Relaxed structures from a DFT study of these cases:
- a single Cu adatom on bare GaN(10-10)
- a 2-atom Cu cluster on bare GaN(10-10)
- a 3-atom Cu cluster on bare GaN(10-10)
- a 4-atom Cu cluster on bare GaN(10-10)
- a 5-atom Cu cluster on bare GaN(10-10)
- a 6-atom Cu cluster on bare GaN(10-10)

They can include metastable forms and reference structures, such as a clean host or a free molecule. Learned potentials proposed many of the starting structures, and made any amorphous part.

A slab (Cu6Ga48N48), relaxed in r2SCAN+rVV10 with the first 48 atoms held:
102
Lattice="10.8451 0 0 -4.9375 9.0948 0 0 0 27.6" pbc="T T F"
N 8.517 0.959 2
N 0.464 2.475 2
N 3.256 3.991 2
N 6.048 5.507 2
N -2.005 7.022 2
N 0.787 8.538 2
Ga 1.319 0.9 2.248
Ga 4.111 2.416 2.248
Ga 6.903 3.932 2.248
Ga -1.15 5.448 2.248
Ga 1.642 6.964 2.248
Ga 4.434 8.479 2.248
Ga 6.825 0.746 2.797
Ga -1.228 2.262 2.797
Ga 1.564 3.778 2.797
Ga 4.356 5.293 2.797
Ga -3.697 6.809 2.797
Ga -0.904 8.325 2.797
N 3.105 0.939 2.882
N 5.898 2.455 2.882
N -2.156 3.97 2.882
N 0.637 5.486 2.882
N 3.429 7.002 2.882
N -4.624 8.518 2.882
N 7.118 0.207 4.729
N -0.935 1.723 4.729
N 1.857 3.238 4.729
N 4.649 4.754 4.729
N -3.404 6.27 4.729
N -0.612 7.786 4.729
Ga -0.011 0.02 4.779
Ga 2.781 1.536 4.779
Ga 5.573 3.052 4.779
Ga -2.48 4.567 4.779
Ga 0.312 6.083 4.779
Ga 3.105 7.599 4.779
N 1.699 0.199 5.649
Ga 8.215 1.514 5.622
N 4.491 1.715 5.649
Ga 0.162 3.03 5.622
N 7.284 3.231 5.649
Ga 2.955 4.546 5.622
N -0.77 4.747 5.649
Ga 5.747 6.062 5.622
N 2.023 6.263 5.649
Ga -2.306 7.578 5.622
N 4.815 7.778 5.649
Ga 0.486 9.093 5.622
Ga 1.409 0.765 7.508
N 8.517 0.959 7.482
Ga 4.174 2.271 7.502
N 0.487 2.489 7.492
Ga 6.97 3.808 7.488
N 3.258 3.99 7.475
Ga -1.063 5.316 7.502
N 6.045 5.514 7.462
Ga 1.706 6.815 7.508
N -2.005 7.02 7.475
Ga 4.513 8.335 7.5
N 0.762 8.527 7.492
Ga 6.803 0.754 8.334
Ga -1.222 2.285 8.334
N 3.099 0.966 8.432
N 5.893 2.466 8.386
Ga 1.589 3.818 8.421
N 8.682 3.981 8.387
Ga 4.336 5.329 8.37
N 0.617 5.506 8.433
Ga -3.714 6.846 8.37
N 3.406 7.036 8.387
Ga -0.952 8.326 8.421
N -4.641 8.555 8.387
N 7.12 0.172 10.248
N -0.908 1.701 10.246
Ga 5.554 3.04 10.227
Ga -2.461 4.577 10.228
N 4.657 4.746 10.179
N 7.444 6.26 10.18
N 1.906 3.235 10.301
Ga 3.093 7.51 10.286
N -0.635 7.74 10.299
Ga -4.869 9.075 10.286
Ga 2.761 1.471 10.353
Ga 0.378 6.064 10.352
Ga 5.343 0.075 10.904
Ga 8.169 1.6 10.861
Ga 0.141 3.139 10.905
Ga 5.738 6.079 11.033
N 7.295 3.21 11.108
N 4.798 7.807 11.062
N 1.703 0.164 11.162
N 4.514 1.698 11.178
N -0.768 4.717 11.178
N 2.049 6.239 11.165
Ga 3.002 4.624 11.323
Ga -2.397 7.582 11.325
Cu 4.231 3 12.603
Cu 6.755 4.183 12.644
Cu -1.698 5.669 12.602
Cu 4.995 7.465 12.906
Cu 4.719 5.172 13.346
Cu 7.059 6.431 13.347

A slab (Cu6Ga48N48), relaxed in r2SCAN+rVV10 with the first 48 atoms held:
102
Lattice="10.8451 0 0 -4.9375 9.0948 0 0 0 27.6" pbc="T T F"
N 8.517 0.959 2
N 0.464 2.475 2
N 3.256 3.991 2
N 6.048 5.507 2
N -2.005 7.022 2
N 0.787 8.538 2
Ga 1.319 0.9 2.248
Ga 4.111 2.416 2.248
Ga 6.903 3.932 2.248
Ga -1.15 5.448 2.248
Ga 1.642 6.964 2.248
Ga 4.434 8.479 2.248
Ga 6.825 0.746 2.797
Ga -1.228 2.262 2.797
Ga 1.564 3.778 2.797
Ga 4.356 5.293 2.797
Ga -3.697 6.809 2.797
Ga -0.904 8.325 2.797
N 3.105 0.939 2.882
N 5.898 2.455 2.882
N -2.156 3.97 2.882
N 0.637 5.486 2.882
N 3.429 7.002 2.882
N -4.624 8.518 2.882
N 7.118 0.207 4.729
N -0.935 1.723 4.729
N 1.857 3.238 4.729
N 4.649 4.754 4.729
N -3.404 6.27 4.729
N -0.612 7.786 4.729
Ga -0.011 0.02 4.779
Ga 2.781 1.536 4.779
Ga 5.573 3.052 4.779
Ga -2.48 4.567 4.779
Ga 0.312 6.083 4.779
Ga 3.105 7.599 4.779
N 1.699 0.199 5.649
Ga 8.215 1.514 5.622
N 4.491 1.715 5.649
Ga 0.162 3.03 5.622
N 7.284 3.231 5.649
Ga 2.955 4.546 5.622
N -0.77 4.747 5.649
Ga 5.747 6.062 5.622
N 2.023 6.263 5.649
Ga -2.306 7.578 5.622
N 4.815 7.778 5.649
Ga 0.486 9.093 5.622
Ga 1.381 0.751 7.508
N 8.517 0.957 7.474
Ga 4.188 2.273 7.498
N 0.439 2.463 7.491
Ga 6.994 3.799 7.508
N 3.256 3.99 7.482
Ga -1.088 5.303 7.501
N 6.072 5.521 7.491
Ga 1.709 6.84 7.487
N -2.003 7.021 7.474
Ga 4.521 8.348 7.501
N 0.784 8.545 7.461
Ga 1.541 3.785 8.332
Ga 4.362 5.317 8.332
Ga 6.806 0.784 8.364
N 3.083 0.974 8.385
Ga 9.57 2.264 8.418
N 5.88 2.492 8.385
N -2.16 3.998 8.432
N 0.632 5.497 8.384
Ga -3.674 6.85 8.418
N 3.422 7.012 8.384
Ga -0.927 8.362 8.364
N 6.2 8.537 8.432
N 7.119 0.197 10.172
N 1.858 3.204 10.245
N 4.677 4.735 10.245
Ga 0.293 6.074 10.222
Ga 3.123 7.61 10.222
N -0.604 7.779 10.172
Ga 2.768 1.448 10.283
N 9.887 1.678 10.297
Ga 5.654 3.015 10.283
N -3.354 6.265 10.297
Ga 0.054 0.003 10.352
Ga 8.345 4.503 10.352
Ga 0.08 3.109 10.903
Ga 2.908 4.632 10.861
Ga 5.725 6.174 10.903
Ga 5.411 0.02 11.024
N 4.474 1.746 11.061
N 2.033 6.244 11.103
N 1.726 0.177 11.165
N 7.287 3.196 11.165
N -0.748 4.736 11.178
N 4.812 7.754 11.178
Ga 8.125 1.518 11.31
Ga -2.26 7.655 11.31
Cu -1.011 6.047 12.596
Cu 1.505 7.211 12.643
Cu 3.857 8.69 12.596
Cu 4.657 1.409 12.904
Cu 6.712 0.36 13.337
Cu -0.52 8.21 13.338

A slab (Cu6Ga48N48), relaxed in r2SCAN+rVV10 with the first 48 atoms held:
102
Lattice="10.8451 0 0 -4.9375 9.0948 0 0 0 27.6" pbc="T T F"
N 8.517 0.959 2
N 0.464 2.475 2
N 3.256 3.991 2
N 6.048 5.507 2
N -2.005 7.022 2
N 0.787 8.538 2
Ga 1.319 0.9 2.248
Ga 4.111 2.416 2.248
Ga 6.903 3.932 2.248
Ga -1.15 5.448 2.248
Ga 1.642 6.964 2.248
Ga 4.434 8.479 2.248
Ga 6.825 0.746 2.797
Ga -1.228 2.262 2.797
Ga 1.564 3.778 2.797
Ga 4.356 5.293 2.797
Ga -3.697 6.809 2.797
Ga -0.904 8.325 2.797
N 3.105 0.939 2.882
N 5.898 2.455 2.882
N -2.156 3.97 2.882
N 0.637 5.486 2.882
N 3.429 7.002 2.882
N -4.624 8.518 2.882
N 7.118 0.207 4.729
N -0.935 1.723 4.729
N 1.857 3.238 4.729
N 4.649 4.754 4.729
N -3.404 6.27 4.729
N -0.612 7.786 4.729
Ga -0.011 0.02 4.779
Ga 2.781 1.536 4.779
Ga 5.573 3.052 4.779
Ga -2.48 4.567 4.779
Ga 0.312 6.083 4.779
Ga 3.105 7.599 4.779
N 1.699 0.199 5.649
Ga 8.215 1.514 5.622
N 4.491 1.715 5.649
Ga 0.162 3.03 5.622
N 7.284 3.231 5.649
Ga 2.955 4.546 5.622
N -0.77 4.747 5.649
Ga 5.747 6.062 5.622
N 2.023 6.263 5.649
Ga -2.306 7.578 5.622
N 4.815 7.778 5.649
Ga 0.486 9.093 5.622
Ga 1.397 0.76 7.51
N 8.523 0.96 7.481
Ga 4.178 2.284 7.498
N 0.475 2.483 7.488
Ga 6.977 3.803 7.498
N 3.259 3.994 7.467
Ga -1.075 5.306 7.51
N 6.043 5.506 7.467
Ga 1.714 6.816 7.498
N -2.018 7.017 7.488
Ga 4.519 8.339 7.498
N 0.783 8.533 7.481
Ga 6.814 0.767 8.337
N 3.101 0.967 8.414
Ga -1.233 2.295 8.351
N 5.89 2.467 8.391
Ga 1.58 3.817 8.391
N 8.668 3.99 8.415
Ga 4.339 5.326 8.384
N 0.624 5.513 8.405
Ga 7.107 6.817 8.391
N 3.411 7.035 8.376
Ga -0.929 8.347 8.351
N 6.206 8.543 8.405
N 7.139 0.17 10.239
Ga 5.568 3.062 10.239
N 4.648 4.756 10.173
Ga 2.767 1.507 10.322
N -0.911 1.694 10.254
N 1.886 3.232 10.254
Ga -2.448 4.564 10.322
Ga 0.33 6.027 10.312
N 7.431 6.242 10.254
Ga 3.143 7.529 10.254
N -0.6 7.751 10.255
Ga -4.91 9.069 10.312
Ga 5.37 0.093 10.896
Ga 8.167 1.611 10.896
Ga 0.115 3.171 10.886
Ga -2.397 7.694 10.886
N 1.706 0.191 11.146
N -0.766 4.738 11.146
N 2.027 6.25 11.101
N 4.823 7.768 11.102
N 4.508 1.697 11.16
N 7.29 3.206 11.16
Ga 3 4.547 11.27
Ga 5.723 6.025 11.271
Cu 4.167 2.949 12.621
Cu 6.428 4.176 12.621
Cu 2.373 6.369 12.967
Cu 4.534 7.545 12.969
Cu 4.43 5.162 13.393
Cu 3.554 6.769 14.918

A slab (Cu6Ga48N48), relaxed in PBEsol with the first 48 atoms held:
102
Lattice="10.8451 0 0 -4.9375 9.0948 0 0 0 27.6" pbc="T T F"
N 8.517 0.959 2
N 0.464 2.475 2
N 3.256 3.991 2
N 6.048 5.507 2
N -2.005 7.022 2
N 0.787 8.538 2
Ga 1.319 0.9 2.248
Ga 4.111 2.416 2.248
Ga 6.903 3.932 2.248
Ga -1.15 5.448 2.248
Ga 1.642 6.964 2.248
Ga 4.434 8.479 2.248
Ga 6.825 0.746 2.797
Ga -1.228 2.262 2.797
Ga 1.564 3.778 2.797
Ga 4.356 5.293 2.797
Ga -3.697 6.809 2.797
Ga -0.904 8.325 2.797
N 3.105 0.939 2.882
N 5.898 2.455 2.882
N -2.156 3.97 2.882
N 0.637 5.486 2.882
N 3.429 7.002 2.882
N -4.624 8.518 2.882
N 7.118 0.207 4.729
N -0.935 1.723 4.729
N 1.857 3.238 4.729
N 4.649 4.754 4.729
N -3.404 6.27 4.729
N -0.612 7.786 4.729
Ga -0.011 0.02 4.779
Ga 2.781 1.536 4.779
Ga 5.573 3.052 4.779
Ga -2.48 4.567 4.779
Ga 0.312 6.083 4.779
Ga 3.105 7.599 4.779
N 1.699 0.199 5.649
Ga 8.215 1.514 5.622
N 4.491 1.715 5.649
Ga 0.162 3.03 5.622
N 7.284 3.231 5.649
Ga 2.955 4.546 5.622
N -0.77 4.747 5.649
Ga 5.747 6.062 5.622
N 2.023 6.263 5.649
Ga -2.306 7.578 5.622
N 4.815 7.778 5.649
Ga 0.486 9.093 5.622
Ga 1.38 0.75 7.513
N 8.517 0.958 7.478
Ga 4.188 2.274 7.502
N 0.437 2.462 7.495
Ga 6.995 3.799 7.513
N 3.256 3.991 7.485
Ga -1.088 5.303 7.505
N 6.073 5.522 7.495
Ga 1.71 6.839 7.492
N -2.004 7.022 7.478
Ga 4.522 8.348 7.505
N 0.784 8.545 7.463
Ga 1.541 3.784 8.34
Ga 4.363 5.316 8.34
Ga 6.806 0.784 8.369
N 3.083 0.974 8.393
Ga 9.57 2.264 8.429
N 5.88 2.493 8.393
N -2.16 3.999 8.444
N 0.631 5.498 8.393
Ga -3.673 6.85 8.429
N 3.422 7.013 8.393
Ga -0.926 8.362 8.369
N 6.199 8.538 8.444
N 7.118 0.198 10.179
Ga 0.293 6.074 10.235
Ga 3.123 7.61 10.235
N -0.605 7.781 10.179
Ga 2.767 1.446 10.294
N 9.882 1.676 10.312
Ga 5.657 3.014 10.294
N 1.857 3.201 10.254
N 4.68 4.733 10.254
N -3.35 6.268 10.312
Ga 0.054 0.002 10.368
Ga 8.345 4.503 10.368
Ga 0.078 3.111 10.913
Ga 2.909 4.631 10.869
Ga 5.725 6.177 10.914
Ga 5.412 0.02 11.036
N 4.471 1.752 11.081
N 2.033 6.243 11.12
N 1.725 0.179 11.186
N 7.286 3.198 11.186
N -0.75 4.738 11.204
N 4.812 7.757 11.204
Ga 8.118 1.515 11.324
Ga -2.254 7.659 11.323
Cu -0.976 6.057 12.595
Cu 1.506 7.212 12.643
Cu 3.829 8.666 12.595
Cu 4.658 1.411 12.914
Cu 6.705 0.357 13.351
Cu -0.513 8.214 13.352

A slab (Cu6Ga48N48), relaxed in rev-vdW-DF2 with the first 48 atoms held:
102
Lattice="10.8451 0 0 -4.9375 9.0948 0 0 0 27.6" pbc="T T F"
N 8.517 0.959 2
N 0.464 2.475 2
N 3.256 3.991 2
N 6.048 5.507 2
N -2.005 7.022 2
N 0.787 8.538 2
Ga 1.319 0.9 2.248
Ga 4.111 2.416 2.248
Ga 6.903 3.932 2.248
Ga -1.15 5.448 2.248
Ga 1.642 6.964 2.248
Ga 4.434 8.479 2.248
Ga 6.825 0.746 2.797
Ga -1.228 2.262 2.797
Ga 1.564 3.778 2.797
Ga 4.356 5.293 2.797
Ga -3.697 6.809 2.797
Ga -0.904 8.325 2.797
N 3.105 0.939 2.882
N 5.898 2.455 2.882
N -2.156 3.97 2.882
N 0.637 5.486 2.882
N 3.429 7.002 2.882
N -4.624 8.518 2.882
N 7.118 0.207 4.729
N -0.935 1.723 4.729
N 1.857 3.238 4.729
N 4.649 4.754 4.729
N -3.404 6.27 4.729
N -0.612 7.786 4.729
Ga -0.011 0.02 4.779
Ga 2.781 1.536 4.779
Ga 5.573 3.052 4.779
Ga -2.48 4.567 4.779
Ga 0.312 6.083 4.779
Ga 3.105 7.599 4.779
N 1.699 0.199 5.649
Ga 8.215 1.514 5.622
N 4.491 1.715 5.649
Ga 0.162 3.03 5.622
N 7.284 3.231 5.649
Ga 2.955 4.546 5.622
N -0.77 4.747 5.649
Ga 5.747 6.062 5.622
N 2.023 6.263 5.649
Ga -2.306 7.578 5.622
N 4.815 7.778 5.649
Ga 0.486 9.093 5.622
Ga 1.384 0.747 7.53
N 8.516 0.957 7.494
Ga 4.191 2.269 7.52
N 0.439 2.463 7.509
Ga 6.996 3.794 7.53
N 3.256 3.99 7.499
Ga -1.085 5.3 7.523
N 6.072 5.521 7.509
Ga 1.712 6.835 7.511
N -2.003 7.022 7.494
Ga 4.523 8.344 7.523
N 0.783 8.545 7.482
Ga 6.81 0.777 8.409
N 3.084 0.972 8.432
N 5.881 2.49 8.432
Ga 1.545 3.781 8.374
Ga 4.364 5.312 8.374
N 0.632 5.498 8.432
N 3.421 7.013 8.432
Ga -0.922 8.354 8.409
Ga 9.575 2.261 8.458
N -2.16 3.998 8.476
Ga -3.673 6.844 8.458
N 6.2 8.537 8.476
N 7.124 0.201 10.241
N -0.611 7.778 10.241
Ga 2.77 1.445 10.343
Ga 5.656 3.012 10.343
N 1.86 3.204 10.299
N 4.677 4.733 10.299
Ga 0.294 6.067 10.289
Ga 3.128 7.606 10.289
N 9.879 1.675 10.353
Ga 8.349 4.501 10.411
N -3.347 6.27 10.353
Ga -4.884 9.093 10.411
Ga 0.085 3.096 10.997
Ga 2.912 4.625 10.959
Ga 5.733 6.162 10.997
Ga 5.414 0.015 11.111
N 4.474 1.746 11.154
N 2.029 6.25 11.199
N 1.717 0.193 11.261
N 7.279 3.213 11.261
N -0.748 4.735 11.271
N 4.813 7.754 11.271
Ga 8.127 1.524 11.399
Ga -2.266 7.657 11.399
Cu -1.027 6.028 12.716
Cu 3.881 8.693 12.716
Cu 1.511 7.202 12.764
Cu 4.636 1.452 13.02
Cu 6.718 0.384 13.469
Cu -0.544 8.219 13.47

A slab (Cu6Ga48N48), relaxed in PBEsol with the first 48 atoms held:
102
Lattice="10.8451 0 0 -4.9375 9.0948 0 0 0 27.6" pbc="T T F"
N 8.517 0.959 2
N 0.464 2.475 2
N 3.256 3.991 2
N 6.048 5.507 2
N -2.005 7.022 2
N 0.787 8.538 2
Ga 1.319 0.9 2.248
Ga 4.111 2.416 2.248
Ga 6.903 3.932 2.248
Ga -1.15 5.448 2.248
Ga 1.642 6.964 2.248
Ga 4.434 8.479 2.248
Ga 6.825 0.746 2.797
Ga -1.228 2.262 2.797
Ga 1.564 3.778 2.797
Ga 4.356 5.293 2.797
Ga -3.697 6.809 2.797
Ga -0.904 8.325 2.797
N 3.105 0.939 2.882
N 5.898 2.455 2.882
N -2.156 3.97 2.882
N 0.637 5.486 2.882
N 3.429 7.002 2.882
N -4.624 8.518 2.882
N 7.118 0.207 4.729
N -0.935 1.723 4.729
N 1.857 3.238 4.729
N 4.649 4.754 4.729
N -3.404 6.27 4.729
N -0.612 7.786 4.729
Ga -0.011 0.02 4.779
Ga 2.781 1.536 4.779
Ga 5.573 3.052 4.779
Ga -2.48 4.567 4.779
Ga 0.312 6.083 4.779
Ga 3.105 7.599 4.779
N 1.699 0.199 5.649
Ga 8.215 1.514 5.622
N 4.491 1.715 5.649
Ga 0.162 3.03 5.622
N 7.284 3.231 5.649
Ga 2.955 4.546 5.622
N -0.77 4.747 5.649
Ga 5.747 6.062 5.622
N 2.023 6.263 5.649
Ga -2.306 7.578 5.622
N 4.815 7.778 5.649
Ga 0.486 9.093 5.622
Ga 1.397 0.76 7.515
N 8.523 0.961 7.484
Ga 4.179 2.284 7.502
N 0.476 2.484 7.491
Ga 6.976 3.803 7.502
N 3.259 3.996 7.471
Ga -1.075 5.306 7.515
N 6.043 5.507 7.471
Ga 1.714 6.817 7.503
N -2.019 7.017 7.491
Ga 4.518 8.339 7.503
N 0.782 8.534 7.484
Ga 6.814 0.766 8.345
N 3.101 0.969 8.423
Ga -1.233 2.295 8.358
N 5.89 2.468 8.403
Ga 1.581 3.816 8.4
N 8.667 3.99 8.423
Ga 4.339 5.326 8.39
N 0.625 5.513 8.414
Ga 7.107 6.816 8.4
N 3.41 7.036 8.39
Ga -0.929 8.347 8.358
N 6.204 8.542 8.415
N 7.138 0.169 10.249
N 4.646 4.761 10.183
Ga 2.766 1.508 10.333
N -0.909 1.694 10.261
Ga 5.566 3.065 10.256
N 1.889 3.236 10.268
Ga -2.448 4.565 10.333
Ga 0.329 6.026 10.323
N 7.426 6.242 10.268
Ga 3.143 7.529 10.272
N -0.602 7.748 10.262
Ga -4.909 9.07 10.323
Ga 5.367 0.094 10.902
Ga 8.167 1.613 10.902
Ga 0.111 3.177 10.889
Ga -2.402 7.7 10.889
N 2.02 6.257 11.13
N 4.821 7.777 11.13
N 1.703 0.198 11.167
N 4.505 1.696 11.181
N 7.292 3.209 11.18
N -0.77 4.743 11.167
Ga 3.003 4.549 11.287
Ga 5.718 6.023 11.287
Cu 4.184 2.943 12.621
Cu 6.422 4.158 12.621
Cu 2.38 6.351 12.983
Cu 4.544 7.528 12.983
Cu 4.436 5.149 13.407
Cu 3.567 6.746 14.936

A slab (Cu6Ga48N48), relaxed in rev-vdW-DF2 with the first 48 atoms held:
102
Lattice="10.8451 0 0 -4.9375 9.0948 0 0 0 27.6" pbc="T T F"
N 8.517 0.959 2
N 0.464 2.475 2
N 3.256 3.991 2
N 6.048 5.507 2
N -2.005 7.022 2
N 0.787 8.538 2
Ga 1.319 0.9 2.248
Ga 4.111 2.416 2.248
Ga 6.903 3.932 2.248
Ga -1.15 5.448 2.248
Ga 1.642 6.964 2.248
Ga 4.434 8.479 2.248
Ga 6.825 0.746 2.797
Ga -1.228 2.262 2.797
Ga 1.564 3.778 2.797
Ga 4.356 5.293 2.797
Ga -3.697 6.809 2.797
Ga -0.904 8.325 2.797
N 3.105 0.939 2.882
N 5.898 2.455 2.882
N -2.156 3.97 2.882
N 0.637 5.486 2.882
N 3.429 7.002 2.882
N -4.624 8.518 2.882
N 7.118 0.207 4.729
N -0.935 1.723 4.729
N 1.857 3.238 4.729
N 4.649 4.754 4.729
N -3.404 6.27 4.729
N -0.612 7.786 4.729
Ga -0.011 0.02 4.779
Ga 2.781 1.536 4.779
Ga 5.573 3.052 4.779
Ga -2.48 4.567 4.779
Ga 0.312 6.083 4.779
Ga 3.105 7.599 4.779
N 1.699 0.199 5.649
Ga 8.215 1.514 5.622
N 4.491 1.715 5.649
Ga 0.162 3.03 5.622
N 7.284 3.231 5.649
Ga 2.955 4.546 5.622
N -0.77 4.747 5.649
Ga 5.747 6.062 5.622
N 2.023 6.263 5.649
Ga -2.306 7.578 5.622
N 4.815 7.778 5.649
Ga 0.486 9.093 5.622
Ga 1.398 0.757 7.532
N 8.522 0.961 7.498
Ga 4.18 2.28 7.521
N 0.474 2.484 7.506
Ga 6.979 3.8 7.521
N 3.259 3.997 7.488
Ga -1.073 5.303 7.532
N 6.042 5.507 7.487
Ga 1.716 6.812 7.52
N -2.019 7.019 7.506
Ga 4.521 8.335 7.52
N 0.783 8.535 7.498
Ga 6.815 0.765 8.38
Ga -1.232 2.291 8.392
N 5.888 2.471 8.438
Ga 1.582 3.811 8.434
Ga 4.343 5.317 8.433
Ga 7.111 6.812 8.434
N 3.412 7.033 8.421
Ga -0.926 8.344 8.392
N 3.099 0.969 8.459
N 8.668 3.992 8.46
N 0.625 5.513 8.451
N 6.205 8.543 8.451
N 4.647 4.757 10.244
N 7.141 0.165 10.291
N -0.908 1.694 10.307
Ga 5.569 3.058 10.308
N 1.891 3.236 10.315
N 7.424 6.239 10.315
Ga 3.146 7.524 10.312
N -0.603 7.748 10.307
Ga 2.77 1.504 10.384
Ga -2.447 4.559 10.384
Ga 0.331 6.023 10.373
Ga -4.908 9.066 10.373
Ga 5.375 0.081 10.989
Ga 8.173 1.599 10.989
Ga 0.118 3.168 10.977
Ga -2.398 7.69 10.977
N 1.702 0.199 11.243
N -0.77 4.745 11.244
N 2.023 6.262 11.195
N 4.815 7.778 11.195
N 4.508 1.695 11.252
N 7.29 3.206 11.252
Ga 3 4.548 11.366
Ga 5.72 6.024 11.366
Cu 4.16 2.928 12.74
Cu 6.448 4.17 12.74
Cu 2.333 6.396 13.078
Cu 4.532 7.592 13.078
Cu 4.423 5.173 13.51
Cu 3.536 6.803 15.055
